Relaxed structures from a DFT study of an adlayer of CN on Si-terminated NiSi2(111)

They can include metastable forms and reference structures, such as a clean host or a free molecule. Learned potentials proposed many of the starting structures, and made any amorphous part.

A slab (C16N16Ni36Si72), relaxed in rev-vdW-DF2 with the first 54 atoms held:
140
Lattice="11.5344 0 0 -5.7672 9.9891 0 0 0 27.5" pbc="T T F"
Si 0 2.22 6
Si 3.845 2.22 6
Si 7.69 2.22 6
Si -1.922 5.55 6
Si 1.922 5.55 6
Si 5.767 5.55 6
Si -3.845 8.879 6
Si 0 8.879 6
Si 3.845 8.879 6
Ni 1.922 1.11 6.785
Ni 5.767 1.11 6.785
Ni 9.612 1.11 6.785
Ni 0 4.44 6.785
Ni 3.845 4.44 6.785
Ni 7.69 4.44 6.785
Ni -1.922 7.769 6.785
Ni 1.922 7.769 6.785
Ni 5.767 7.769 6.785
Si 0 0 7.57
Si 3.845 0 7.57
Si 7.69 0 7.57
Si -1.922 3.33 7.57
Si 1.922 3.33 7.57
Si 5.767 3.33 7.57
Si -3.845 6.659 7.57
Si 0 6.659 7.57
Si 3.845 6.659 7.57
Si 1.922 1.11 9.139
Si 5.767 1.11 9.139
Si 9.612 1.11 9.139
Si 0 4.44 9.139
Si 3.845 4.44 9.139
Si 7.69 4.44 9.139
Si -1.922 7.769 9.139
Si 1.922 7.769 9.139
Si 5.767 7.769 9.139
Ni 0 0 9.924
Ni 3.845 0 9.924
Ni 7.69 0 9.924
Ni -1.922 3.33 9.924
Ni 1.922 3.33 9.924
Ni 5.767 3.33 9.924
Ni -3.845 6.659 9.924
Ni 0 6.659 9.924
Ni 3.845 6.659 9.924
Si 0 2.22 10.709
Si 3.845 2.22 10.709
Si 7.69 2.22 10.709
Si -1.922 5.55 10.709
Si 1.922 5.55 10.709
Si 5.767 5.55 10.709
Si -3.845 8.879 10.709
Si 0 8.879 10.709
Si 3.845 8.879 10.709
Si -1.847 3.321 12.298
Si 1.978 3.328 12.307
Si 5.832 3.319 12.294
Si -3.815 6.635 12.267
Si 0.033 6.625 12.283
Si 3.854 6.626 12.288
Si -1.926 9.966 12.273
Si 1.933 9.965 12.272
Si 5.762 9.974 12.278
Ni 3.925 2.194 13.047
Ni -1.882 5.553 13.046
Ni 5.798 5.557 13.041
Ni -3.874 8.849 13.003
Ni -0.011 8.85 12.988
Ni 3.831 8.842 13.031
Ni 0.078 2.209 13.073
Ni 7.785 2.196 13.067
Ni 1.932 5.536 13.094
Si 7.726 4.451 13.848
Si 9.736 1.041 13.945
Si 2.004 1.061 13.924
Si 5.871 1.068 13.892
Si 3.89 4.438 13.867
Si -1.954 7.747 13.892
Si 1.9 7.733 13.928
Si 0.012 4.434 13.979
Si 5.757 7.74 13.969
Si -3.856 8.81 15.344
Si -0.009 8.826 15.282
Si 3.996 2.089 15.418
Si 3.849 8.758 15.377
Si 7.9 1.977 15.454
Si 0.115 2.075 15.487
Si -1.921 5.481 15.487
Si 5.807 5.545 15.478
Si 1.89 5.462 15.68
Ni 7.707 4.21 16.062
Ni 3.878 4.321 16.117
Ni -1.876 7.824 16.15
Ni 2.135 0.893 16.248
Ni 5.965 0.877 16.223
Ni 1.986 7.692 16.244
Ni 9.827 0.846 16.298
Ni 0.004 4.285 16.253
Ni 5.884 7.796 16.295
C 6.973 2.558 17.13
C 3.035 2.615 17.158
Si -0.074 6.907 17.194
C -0.868 2.661 17.313
C -2.559 9.509 17.416
C 1.145 9.469 17.428
C 5.098 9.482 17.448
Si 5.336 3.3 17.533
C 4.34 5.428 17.742
Si 1.46 3.43 17.818
C 8.405 4.742 17.8
Si 3.506 7.149 17.901
N 0.876 8.287 17.872
N 4.83 8.295 17.942
Si 8.366 0.533 18.029
N -2.751 8.337 17.954
Si 0.744 0.618 18.05
Si 4.596 0.622 18.051
Si -4.189 7.339 18.087
N 0.172 2.238 18.242
N 4.025 2.266 18.167
N 7.78 2.166 18.263
N 8.101 5.793 18.315
Si 9.226 3.176 18.432
N 5.142 4.81 18.485
C -0.394 6.151 18.837
C 1.987 4.071 19.455
C 9.17 0.158 19.642
C 2.811 7.187 19.601
C 5.345 0.239 19.681
C 1.612 0.359 19.654
C 6.63 7.459 19.78
N -0.69 5.784 19.904
C 9.632 3.226 20.204
N 2.427 4.223 20.523
N 9.893 0.057 20.551
N 2.323 0.367 20.578
N 5.965 0.071 20.653
N 2.314 7.253 20.653
N 6.14 7.373 20.834
N -1.769 3.217 21.36

A slab (C16N16Ni36Si72), relaxed in rev-vdW-DF2 with the first 54 atoms held:
140
Lattice="11.5344 0 0 -5.7672 9.9891 0 0 0 27.5" pbc="T T F"
Si 0 2.22 6
Si 3.845 2.22 6
Si 7.69 2.22 6
Si -1.922 5.55 6
Si 1.922 5.55 6
Si 5.767 5.55 6
Si -3.845 8.879 6
Si 0 8.879 6
Si 3.845 8.879 6
Ni 1.922 1.11 6.785
Ni 5.767 1.11 6.785
Ni 9.612 1.11 6.785
Ni 0 4.44 6.785
Ni 3.845 4.44 6.785
Ni 7.69 4.44 6.785
Ni -1.922 7.769 6.785
Ni 1.922 7.769 6.785
Ni 5.767 7.769 6.785
Si 0 0 7.57
Si 3.845 0 7.57
Si 7.69 0 7.57
Si -1.922 3.33 7.57
Si 1.922 3.33 7.57
Si 5.767 3.33 7.57
Si -3.845 6.659 7.57
Si 0 6.659 7.57
Si 3.845 6.659 7.57
Si 1.922 1.11 9.139
Si 5.767 1.11 9.139
Si 9.612 1.11 9.139
Si 0 4.44 9.139
Si 3.845 4.44 9.139
Si 7.69 4.44 9.139
Si -1.922 7.769 9.139
Si 1.922 7.769 9.139
Si 5.767 7.769 9.139
Ni 0 0 9.924
Ni 3.845 0 9.924
Ni 7.69 0 9.924
Ni -1.922 3.33 9.924
Ni 1.922 3.33 9.924
Ni 5.767 3.33 9.924
Ni -3.845 6.659 9.924
Ni 0 6.659 9.924
Ni 3.845 6.659 9.924
Si 0 2.22 10.709
Si 3.845 2.22 10.709
Si 7.69 2.22 10.709
Si -1.922 5.55 10.709
Si 1.922 5.55 10.709
Si 5.767 5.55 10.709
Si -3.845 8.879 10.709
Si 0 8.879 10.709
Si 3.845 8.879 10.709
Si -1.848 3.319 12.298
Si 1.985 3.326 12.304
Si 5.84 3.323 12.299
Si -3.815 6.622 12.268
Si 0.035 6.619 12.282
Si 3.854 6.634 12.29
Si -1.924 9.963 12.274
Si 1.932 9.987 12.275
Si 5.76 9.977 12.28
Ni 3.932 2.19 13.043
Ni -1.882 5.537 13.045
Ni 5.796 5.554 13.042
Ni -3.877 8.841 12.995
Ni -0.007 8.845 12.98
Ni 3.822 8.857 13.028
Ni 0.084 2.208 13.07
Ni 7.784 2.218 13.094
Ni 1.94 5.535 13.1
Si 2.007 1.057 13.909
Si 5.876 1.072 13.888
Si 3.894 4.429 13.867
Si -1.949 7.747 13.864
Si 1.902 7.738 13.923
Si 5.74 7.753 13.945
Si 9.724 1.065 13.953
Si 0.028 4.426 13.982
Si 7.714 4.448 13.95
Si -3.859 8.815 15.334
Si 0.003 8.858 15.277
Si 4.012 2.103 15.42
Si -1.85 5.496 15.436
Si 3.837 8.803 15.373
Si 0.125 2.089 15.485
Si 7.933 2.128 15.501
Si 5.771 5.575 15.468
Si 1.9 5.481 15.68
Ni 3.876 4.323 16.125
Ni -1.862 7.827 16.113
Ni 2.154 0.895 16.228
Ni 5.982 0.916 16.21
Ni 7.724 4.383 16.197
Ni 1.989 7.72 16.238
Ni 9.817 0.897 16.299
Ni 0.02 4.29 16.274
Ni 5.838 7.843 16.254
C 3.032 2.596 17.166
C 6.977 2.585 17.187
Si -0.066 6.903 17.164
C -0.852 2.672 17.367
C -2.524 9.449 17.366
C 1.134 9.457 17.383
C 5.09 9.494 17.413
Si 5.315 3.272 17.554
C 4.312 5.44 17.738
Si 1.47 3.424 17.829
N 7.935 5.692 17.797
Si 3.503 7.171 17.895
Si 7.293 7.343 17.93
N -2.753 8.273 17.906
N 0.853 8.286 17.864
Si 8.352 0.51 17.999
Si 0.754 0.599 18.009
Si 4.599 0.588 18.026
C 8.494 4.661 18.035
N 4.83 8.316 17.953
N 4.011 2.228 18.181
N 7.781 2.14 18.312
N 0.204 2.219 18.259
N 5.09 4.794 18.48
Si 9.262 3.08 18.554
C -0.496 6.144 18.788
C 1.965 4.059 19.478
C 9.125 0.075 19.615
C 1.574 0.225 19.617
C 2.766 7.16 19.58
C 5.324 0.192 19.665
C 6.729 7.196 19.676
N -0.972 5.743 19.775
C 9.72 3.062 20.311
N 4.047 9.917 20.544
N 2.24 0.141 20.57
N 2.361 4.189 20.566
N 2.212 7.172 20.605
N 5.911 0.021 20.656
N 6.329 6.97 20.746
N -1.586 3.043 21.452

A slab (C17N17Ni36Si72), relaxed in rev-vdW-DF2 with the first 54 atoms held:
142
Lattice="11.5344 0 0 -5.7672 9.9891 0 0 0 27.5" pbc="T T F"
Si 0 2.22 6
Si 3.845 2.22 6
Si 7.69 2.22 6
Si -1.922 5.55 6
Si 1.922 5.55 6
Si 5.767 5.55 6
Si -3.845 8.879 6
Si 0 8.879 6
Si 3.845 8.879 6
Ni 1.922 1.11 6.785
Ni 5.767 1.11 6.785
Ni 9.612 1.11 6.785
Ni 0 4.44 6.785
Ni 3.845 4.44 6.785
Ni 7.69 4.44 6.785
Ni -1.922 7.769 6.785
Ni 1.922 7.769 6.785
Ni 5.767 7.769 6.785
Si 0 0 7.57
Si 3.845 0 7.57
Si 7.69 0 7.57
Si -1.922 3.33 7.57
Si 1.922 3.33 7.57
Si 5.767 3.33 7.57
Si -3.845 6.659 7.57
Si 0 6.659 7.57
Si 3.845 6.659 7.57
Si 1.922 1.11 9.139
Si 5.767 1.11 9.139
Si 9.612 1.11 9.139
Si 0 4.44 9.139
Si 3.845 4.44 9.139
Si 7.69 4.44 9.139
Si -1.922 7.769 9.139
Si 1.922 7.769 9.139
Si 5.767 7.769 9.139
Ni 0 0 9.924
Ni 3.845 0 9.924
Ni 7.69 0 9.924
Ni -1.922 3.33 9.924
Ni 1.922 3.33 9.924
Ni 5.767 3.33 9.924
Ni -3.845 6.659 9.924
Ni 0 6.659 9.924
Ni 3.845 6.659 9.924
Si 0 2.22 10.709
Si 3.845 2.22 10.709
Si 7.69 2.22 10.709
Si -1.922 5.55 10.709
Si 1.922 5.55 10.709
Si 5.767 5.55 10.709
Si -3.845 8.879 10.709
Si 0 8.879 10.709
Si 3.845 8.879 10.709
Si -0.002 0.007 12.274
Si -1.874 3.33 12.328
Si 1.996 3.309 12.303
Si 5.841 3.331 12.302
Si -3.809 6.624 12.286
Si 0.007 6.581 12.312
Si 3.856 6.641 12.266
Si -1.901 9.966 12.266
Si 1.935 9.966 12.251
Ni 7.76 2.173 13.042
Ni 5.788 5.587 13.02
Ni 0.023 8.815 12.984
Ni -3.864 8.868 12.976
Ni 3.833 8.868 13.011
Ni 0.085 2.217 13.061
Ni 3.947 2.169 13.071
Ni 1.957 5.52 13.071
Ni -1.937 5.521 13.194
Si 3.899 4.422 13.847
Si 5.893 1.03 13.926
Si 2.006 1.085 13.937
Si 9.709 1.09 13.937
Si 1.971 7.697 13.928
Si -1.941 7.789 13.852
Si 5.748 7.786 13.903
Si 0.063 4.421 13.961
Si 7.624 4.383 13.992
Si 0.167 8.811 15.269
Si -3.856 8.859 15.289
Si 5.681 5.622 15.416
Si 3.841 8.842 15.352
Si 4.055 1.986 15.475
Si 7.789 2.021 15.47
Si 0.118 2.153 15.481
Si 2.033 5.462 15.646
Si -1.725 5.69 15.588
Ni 3.986 4.208 16.078
Ni -1.763 8.017 16.068
Ni 7.25 4.12 16.244
Ni 0.077 4.389 16.236
Ni 5.829 7.898 16.192
Ni 5.966 0.795 16.327
Ni 2.139 0.898 16.264
Ni 9.813 0.94 16.269
Ni 2.09 7.681 16.272
C -3.135 5.597 16.947
C 3.12 2.584 17.162
Si -0.058 6.825 17.219
C -0.827 2.731 17.307
C 6.746 2.441 17.379
C 1.249 9.354 17.405
C 5.12 9.584 17.412
Si -4.034 7.146 17.544
C -2.644 9.57 17.502
Si 1.533 3.462 17.734
N 8.333 4.584 17.786
C 4.572 4.804 17.825
N -2.748 8.322 17.825
N 0.923 8.184 17.868
N 4.916 8.404 17.946
Si 8.429 0.482 18.019
Si 4.566 0.592 18.113
Si 0.764 0.662 18.079
Si 3.528 7.358 18.128
N 0.232 2.305 18.205
N 7.81 2.077 18.27
N 3.95 2.211 18.293
Si 9.191 3.217 18.351
N 4.343 5.857 18.382
Si 5.377 3.227 18.455
C -0.692 6.338 18.879
C 6.965 6.774 19.27
C 1.945 4.213 19.362
N 5.241 0.137 19.624
C 9.293 0.236 19.633
C 1.481 0.211 19.704
C 2.73 7.539 19.773
N -1.224 6.193 19.907
C -1.829 3.368 20.091
N 5.878 3.378 20.072
N 2.24 4.512 20.449
N 6.609 6.568 20.359
N 10.009 0.227 20.553
C -0.068 9.901 20.701
N -3.69 9.984 20.682
N 2.175 7.577 20.796
N -1.52 3.387 21.212
C 6.195 3.48 21.216

A slab (C17N17Ni36Si72), relaxed in rev-vdW-DF2 with the first 54 atoms held:
142
Lattice="11.5344 0 0 -5.7672 9.9891 0 0 0 27.5" pbc="T T F"
Si 0 2.22 6
Si 3.845 2.22 6
Si 7.69 2.22 6
Si -1.922 5.55 6
Si 1.922 5.55 6
Si 5.767 5.55 6
Si -3.845 8.879 6
Si 0 8.879 6
Si 3.845 8.879 6
Ni 1.922 1.11 6.785
Ni 5.767 1.11 6.785
Ni 9.612 1.11 6.785
Ni 0 4.44 6.785
Ni 3.845 4.44 6.785
Ni 7.69 4.44 6.785
Ni -1.922 7.769 6.785
Ni 1.922 7.769 6.785
Ni 5.767 7.769 6.785
Si 0 0 7.57
Si 3.845 0 7.57
Si 7.69 0 7.57
Si -1.922 3.33 7.57
Si 1.922 3.33 7.57
Si 5.767 3.33 7.57
Si -3.845 6.659 7.57
Si 0 6.659 7.57
Si 3.845 6.659 7.57
Si 1.922 1.11 9.139
Si 5.767 1.11 9.139
Si 9.612 1.11 9.139
Si 0 4.44 9.139
Si 3.845 4.44 9.139
Si 7.69 4.44 9.139
Si -1.922 7.769 9.139
Si 1.922 7.769 9.139
Si 5.767 7.769 9.139
Ni 0 0 9.924
Ni 3.845 0 9.924
Ni 7.69 0 9.924
Ni -1.922 3.33 9.924
Ni 1.922 3.33 9.924
Ni 5.767 3.33 9.924
Ni -3.845 6.659 9.924
Ni 0 6.659 9.924
Ni 3.845 6.659 9.924
Si 0 2.22 10.709
Si 3.845 2.22 10.709
Si 7.69 2.22 10.709
Si -1.922 5.55 10.709
Si 1.922 5.55 10.709
Si 5.767 5.55 10.709
Si -3.845 8.879 10.709
Si 0 8.879 10.709
Si 3.845 8.879 10.709
Si 0.002 0.018 12.274
Si -1.877 3.332 12.331
Si 1.996 3.306 12.302
Si 5.842 3.33 12.303
Si -3.807 6.628 12.288
Si 0.006 6.578 12.312
Si 3.859 6.643 12.262
Si -1.897 9.97 12.267
Si 1.936 9.964 12.251
Ni 7.756 2.169 13.045
Ni 5.788 5.589 13.019
Ni 0.025 8.812 12.985
Ni -3.861 8.876 12.972
Ni 3.84 8.871 13
Ni 0.081 2.229 13.073
Ni 3.949 2.171 13.082
Ni 1.96 5.517 13.061
Ni -1.939 5.52 13.201
Si 3.897 4.427 13.847
Si 5.892 1.016 13.935
Si 1.999 1.093 13.941
Si 9.708 1.094 13.941
Si 1.983 7.694 13.918
Si -1.94 7.793 13.855
Si 5.754 7.791 13.892
Si 0.069 4.433 13.988
Si 7.622 4.38 13.992
Si 0.183 8.78 15.276
Si -3.849 8.867 15.285
Si 3.858 8.852 15.336
Si 5.686 5.628 15.409
Si 4.054 1.968 15.485
Si 7.776 2.003 15.476
Si 0.118 2.192 15.503
Si 2.069 5.468 15.617
Si -1.725 5.703 15.591
Ni 4.012 4.194 16.079
Ni -1.757 8.016 16.075
Ni 7.225 4.101 16.243
Ni 2.123 7.692 16.246
Ni 5.838 7.898 16.179
Ni 5.959 0.758 16.339
Ni 2.13 0.908 16.267
Ni 9.812 0.937 16.273
Ni 0.106 4.452 16.275
C -3.143 5.58 16.939
C 3.127 2.59 17.174
C -0.823 2.73 17.305
Si -0.117 6.766 17.297
C 6.739 2.41 17.382
C 1.258 9.284 17.397
C 5.122 9.593 17.415
Si -4.043 7.132 17.536
C -2.667 9.572 17.509
Si 1.541 3.478 17.762
N 8.319 4.559 17.771
C 4.596 4.787 17.835
N 0.943 8.093 17.842
N -2.767 8.319 17.815
N 4.936 8.407 17.938
Si 8.417 0.442 18.018
Si 4.555 0.576 18.119
Si 0.765 0.67 18.09
Si 3.55 7.353 18.101
N 0.238 2.314 18.209
N 7.812 2.046 18.265
N 3.952 2.201 18.304
Si 9.187 3.196 18.336
N 4.361 5.851 18.367
Si 5.386 3.207 18.468
C -0.809 6.416 18.971
C 6.961 6.758 19.262
C 1.975 4.19 19.403
N 5.237 0.105 19.62
C 9.292 0.227 19.633
C 1.48 0.213 19.714
C 2.754 7.528 19.748
N -1.318 6.329 20.017
C -1.818 3.389 20.067
N 5.898 3.352 20.082
N 6.609 6.547 20.352
N 10.012 0.252 20.55
N 2.28 4.484 20.488
C -0.035 9.882 20.684
N -3.691 9.98 20.691
N 2.206 7.561 20.776
N -1.479 3.452 21.178
C 6.21 3.454 21.228

A slab (C17N17Ni36Si72), relaxed in rev-vdW-DF2 with the first 54 atoms held:
142
Lattice="11.5344 0 0 -5.7672 9.9891 0 0 0 27.5" pbc="T T F"
Si 0 2.22 6
Si 3.845 2.22 6
Si 7.69 2.22 6
Si -1.922 5.55 6
Si 1.922 5.55 6
Si 5.767 5.55 6
Si -3.845 8.879 6
Si 0 8.879 6
Si 3.845 8.879 6
Ni 1.922 1.11 6.785
Ni 5.767 1.11 6.785
Ni 9.612 1.11 6.785
Ni 0 4.44 6.785
Ni 3.845 4.44 6.785
Ni 7.69 4.44 6.785
Ni -1.922 7.769 6.785
Ni 1.922 7.769 6.785
Ni 5.767 7.769 6.785
Si 0 0 7.57
Si 3.845 0 7.57
Si 7.69 0 7.57
Si -1.922 3.33 7.57
Si 1.922 3.33 7.57
Si 5.767 3.33 7.57
Si -3.845 6.659 7.57
Si 0 6.659 7.57
Si 3.845 6.659 7.57
Si 1.922 1.11 9.139
Si 5.767 1.11 9.139
Si 9.612 1.11 9.139
Si 0 4.44 9.139
Si 3.845 4.44 9.139
Si 7.69 4.44 9.139
Si -1.922 7.769 9.139
Si 1.922 7.769 9.139
Si 5.767 7.769 9.139
Ni 0 0 9.924
Ni 3.845 0 9.924
Ni 7.69 0 9.924
Ni -1.922 3.33 9.924
Ni 1.922 3.33 9.924
Ni 5.767 3.33 9.924
Ni -3.845 6.659 9.924
Ni 0 6.659 9.924
Ni 3.845 6.659 9.924
Si 0 2.22 10.709
Si 3.845 2.22 10.709
Si 7.69 2.22 10.709
Si -1.922 5.55 10.709
Si 1.922 5.55 10.709
Si 5.767 5.55 10.709
Si -3.845 8.879 10.709
Si 0 8.879 10.709
Si 3.845 8.879 10.709
Si -1.857 3.33 12.299
Si 1.98 3.327 12.306
Si 5.825 3.325 12.293
Si -3.81 6.644 12.264
Si 0.04 6.622 12.288
Si 3.861 6.641 12.282
Si -1.925 9.957 12.272
Si 1.927 9.971 12.274
Si 5.756 9.988 12.287
Ni 3.921 2.173 13.039
Ni -1.886 5.555 13.048
Ni 5.814 5.578 13.032
Ni -0.009 8.843 12.999
Ni -3.881 8.858 13.004
Ni 3.825 8.855 13.035
Ni 0.074 2.226 13.073
Ni 7.774 2.208 13.055
Ni 1.95 5.54 13.092
Si 3.915 4.43 13.828
Si 2.001 1.061 13.93
Si 5.879 1.065 13.899
Si 9.705 1.074 13.947
Si 7.721 4.451 13.872
Si -1.965 7.747 13.894
Si 0.018 4.458 13.96
Si 1.907 7.73 13.962
Si 5.738 7.755 13.989
Si -3.881 8.804 15.346
Si -0.027 8.822 15.299
Si 4.01 2.01 15.43
Si 3.827 8.809 15.381
Si 7.829 2.033 15.481
Si 0.095 2.111 15.471
Si -1.97 5.474 15.494
Si 5.747 5.58 15.469
Si 1.928 5.482 15.684
Ni 3.888 4.239 16.038
Ni 7.597 4.217 16.096
Ni 2.099 0.884 16.245
Ni 5.964 0.875 16.237
Ni -0.005 4.341 16.224
Ni -1.909 7.805 16.153
Ni 9.799 0.92 16.292
Ni 2.016 7.699 16.301
Ni 5.826 7.865 16.326
C 3.063 2.562 17.118
Si -0.083 6.894 17.197
C 6.823 2.606 17.254
C -0.853 2.764 17.309
C -2.599 9.455 17.391
C 1.152 9.458 17.415
C 5.054 9.647 17.486
Si 1.518 3.48 17.717
C 4.529 4.841 17.726
C 8.307 4.747 17.818
N 0.856 8.284 17.871
Si 8.357 0.549 18.018
Si 4.559 0.566 17.998
N -2.817 8.306 17.961
N 4.826 8.463 17.988
Si 0.747 0.72 18.069
Si 3.476 7.358 18.128
Si 7.251 7.355 18.132
N 3.948 2.191 18.206
N 0.203 2.353 18.22
N 7.785 2.168 18.253
Si 5.361 3.241 18.308
N 7.976 5.79 18.333
N 4.39 5.891 18.332
Si 9.211 3.208 18.418
C -0.475 6.211 18.858
C 2.009 4.217 19.329
N 5.203 0.166 19.546
C 9.169 0.257 19.651
C 1.561 0.413 19.687
C 2.675 7.497 19.774
C 6.585 7.492 19.843
N 5.867 3.483 19.922
N -0.855 5.944 19.928
C -1.877 3.295 20.18
N 2.405 4.46 20.397
C 5.669 0.017 20.631
N 9.878 0.216 20.576
N 2.204 0.382 20.658
N 2.1 7.531 20.786
N 6.099 7.421 20.899
C 6.15 3.769 21.043
N -1.686 3.315 21.328

A slab (C17N17Ni36Si72), relaxed in rev-vdW-DF2 with the first 54 atoms held:
142
Lattice="11.5344 0 0 -5.7672 9.9891 0 0 0 27.5" pbc="T T F"
Si 0 2.22 6
Si 3.845 2.22 6
Si 7.69 2.22 6
Si -1.922 5.55 6
Si 1.922 5.55 6
Si 5.767 5.55 6
Si -3.845 8.879 6
Si 0 8.879 6
Si 3.845 8.879 6
Ni 1.922 1.11 6.785
Ni 5.767 1.11 6.785
Ni 9.612 1.11 6.785
Ni 0 4.44 6.785
Ni 3.845 4.44 6.785
Ni 7.69 4.44 6.785
Ni -1.922 7.769 6.785
Ni 1.922 7.769 6.785
Ni 5.767 7.769 6.785
Si 0 0 7.57
Si 3.845 0 7.57
Si 7.69 0 7.57
Si -1.922 3.33 7.57
Si 1.922 3.33 7.57
Si 5.767 3.33 7.57
Si -3.845 6.659 7.57
Si 0 6.659 7.57
Si 3.845 6.659 7.57
Si 1.922 1.11 9.139
Si 5.767 1.11 9.139
Si 9.612 1.11 9.139
Si 0 4.44 9.139
Si 3.845 4.44 9.139
Si 7.69 4.44 9.139
Si -1.922 7.769 9.139
Si 1.922 7.769 9.139
Si 5.767 7.769 9.139
Ni 0 0 9.924
Ni 3.845 0 9.924
Ni 7.69 0 9.924
Ni -1.922 3.33 9.924
Ni 1.922 3.33 9.924
Ni 5.767 3.33 9.924
Ni -3.845 6.659 9.924
Ni 0 6.659 9.924
Ni 3.845 6.659 9.924
Si 0 2.22 10.709
Si 3.845 2.22 10.709
Si 7.69 2.22 10.709
Si -1.922 5.55 10.709
Si 1.922 5.55 10.709
Si 5.767 5.55 10.709
Si -3.845 8.879 10.709
Si 0 8.879 10.709
Si 3.845 8.879 10.709
Si 7.694 0.004 12.277
Si 11.52 0 12.289
Si -1.854 3.326 12.3
Si 1.989 3.322 12.303
Si 5.836 3.329 12.298
Si -3.813 6.632 12.265
Si 0.038 6.614 12.288
Si 3.855 6.648 12.283
Si -1.921 9.953 12.274
Ni 3.936 2.169 13.035
Ni -1.891 5.538 13.048
Ni 5.803 5.578 13.026
Ni -0.003 8.837 12.992
Ni -3.881 8.852 12.998
Ni 3.815 8.87 13.032
Ni 0.085 2.223 13.07
Ni 7.775 2.231 13.081
Ni 1.951 5.534 13.095
Si 3.916 4.421 13.831
Si 2.01 1.058 13.918
Si 5.892 1.066 13.905
Si -1.959 7.744 13.867
Si 9.696 1.097 13.958
Si 0.027 4.445 13.969
Si 7.691 4.452 13.966
Si 1.91 7.726 13.955
Si 5.723 7.768 13.967
Si -3.883 8.8 15.337
Si -0.007 8.838 15.296
Si 4.03 2.011 15.432
Si -1.897 5.478 15.449
Si 3.811 8.835 15.377
Si 0.107 2.106 15.472
Si 7.845 2.162 15.541
Si 5.715 5.596 15.452
Si 1.939 5.475 15.684
Ni 3.897 4.226 16.047
Ni -1.89 7.798 16.116
Ni 2.127 0.875 16.226
Ni 5.991 0.894 16.238
Ni 0.011 4.322 16.247
Ni 7.625 4.372 16.219
Ni 9.796 0.946 16.293
Ni 2.021 7.698 16.293
Ni 5.789 7.895 16.288
C 3.074 2.548 17.122
Si -0.075 6.871 17.167
C 6.833 2.581 17.313
C -0.834 2.748 17.364
C -2.562 9.402 17.355
C 1.153 9.42 17.384
C 5.062 9.615 17.441
Si 1.527 3.449 17.732
C 4.531 4.813 17.746
N 7.823 5.676 17.84
N -2.803 8.24 17.909
N 0.837 8.258 17.867
Si 4.569 0.539 17.985
Si 8.36 0.499 17.989
Si 0.761 0.668 18.026
C 8.417 4.648 18.014
Si 7.223 7.343 17.971
N 4.826 8.448 17.996
Si 3.478 7.339 18.12
N 3.953 2.163 18.212
N 0.237 2.302 18.238
N 7.796 2.111 18.305
Si 5.361 3.221 18.336
N 4.385 5.872 18.335
Si 9.252 3.097 18.539
C -0.568 6.174 18.803
C 2 4.18 19.353
N 5.19 0.126 19.539
C 9.15 0.158 19.628
C 1.533 0.261 19.644
C 6.699 7.229 19.731
N -1.108 5.854 19.786
C 2.635 7.434 19.752
N 5.866 3.457 19.952
C -1.785 3.133 20.286
N 2.375 4.403 20.433
N 9.828 0.086 20.574
N 2.139 0.151 20.633
C -0.142 9.948 20.635
N 2.024 7.435 20.744
N 6.317 7.025 20.813
C 6.203 3.678 21.073
N -1.497 3.153 21.414
